Relaxed crystal structures

Pd12Cu6Al (R-3), relaxed in r2SCAN:
{"group": "R-3", "cell": {"a": 11.736, "c": 6.618}, "sites": [["Pd", "18f", 0.0147, 0.1411, 0.6667], ["Pd", "18f", 0.0684, 0.5606, 0.6707], ["Cu", "18f", 0.0347, 0.2812, 0.3312], ["Al", "3a", 0, 0, 0]]}

Y6Pd16Al7 (Fm-3m), relaxed in r2SCAN:
{"group": "Fm-3m", "cell": {"a": 12.621}, "sites": [["Y", "24e", 0.2115, 0, 0], ["Pd", "32f", 0.1659, 0.1659, 0.1659], ["Pd", "32f", 0.3811, 0.3811, 0.3811], ["Al", "4b", 0.5, 0.5, 0.5], ["Al", "24d", 0, 0.25, 0.25]]}

Y3Pd6Al2 (Im-3m), relaxed in r2SCAN:
{"group": "Im-3m", "cell": {"a": 9.428}, "sites": [["Y", "12e", 0.2957, 0, 0], ["Pd", "24h", 0, 0.3266, 0.3266], ["Al", "8c", 0.25, 0.25, 0.25]]}

Sc6Pd16Al7 (Fm-3m), relaxed in r2SCAN:
{"group": "Fm-3m", "cell": {"a": 12.339}, "sites": [["Sc", "24e", 0.2158, 0, 0], ["Pd", "32f", 0.1605, 0.1605, 0.1605], ["Pd", "32f", 0.3815, 0.3815, 0.3815], ["Al", "4b", 0.5, 0.5, 0.5], ["Al", "24d", 0, 0.25, 0.25]]}

La6Pd16Al7 (Fm-3m), relaxed in r2SCAN:
{"group": "Fm-3m", "cell": {"a": 12.911}, "sites": [["La", "24e", 0.2138, 0, 0], ["Pd", "32f", 0.1683, 0.1683, 0.1683], ["Pd", "32f", 0.3797, 0.3797, 0.3797], ["Al", "4b", 0.5, 0.5, 0.5], ["Al", "24d", 0, 0.25, 0.25]]}

Ce6Pd16Al7 (Fm-3m), relaxed in r2SCAN:
{"group": "Fm-3m", "cell": {"a": 12.781}, "sites": [["Ce", "24e", 0.2106, 0, 0], ["Pd", "32f", 0.1669, 0.1669, 0.1669], ["Pd", "32f", 0.3805, 0.3805, 0.3805], ["Al", "4b", 0.5, 0.5, 0.5], ["Al", "24d", 0, 0.25, 0.25]]}

Ca6Pd16Al7 (Fm-3m), relaxed in r2SCAN:
{"group": "Fm-3m", "cell": {"a": 12.641}, "sites": [["Ca", "24e", 0.213, 0, 0], ["Pd", "32f", 0.1682, 0.1682, 0.1682], ["Pd", "32f", 0.3816, 0.3816, 0.3816], ["Al", "4b", 0.5, 0.5, 0.5], ["Al", "24d", 0, 0.25, 0.25]]}

Th6Pd16Al7 (Fm-3m), relaxed in r2SCAN:
{"group": "Fm-3m", "cell": {"a": 12.86}, "sites": [["Th", "24e", 0.2137, 0, 0], ["Pd", "32f", 0.1659, 0.1659, 0.1659], ["Pd", "32f", 0.3806, 0.3806, 0.3806], ["Al", "4b", 0.5, 0.5, 0.5], ["Al", "24d", 0, 0.25, 0.25]]}

Ce6Pd16Al7 (I4mm), relaxed in r2SCAN:
{"group": "I4mm", "cell": {"a": 8.999, "c": 12.956}, "sites": [["Ce", "2a", 0, 0, 0], ["Ce", "2a", 0, 0, 0.2889], ["Ce", "8c", 0.197, 0.197, 0.5031], ["Pd", "8d", 0.2413, 0, 0.8717], ["Pd", "8d", 0.2471, 0, 0.1256], ["Pd", "8d", 0.3252, 0, 0.6637], ["Pd", "8d", 0.3325, 0, 0.3359], ["Al", "2a", 0, 0, 0.7206], ["Al", "4b", 0, 0.5, 0.4998], ["Al", "8c", 0.2429, 0.2429, 0.7518]]}
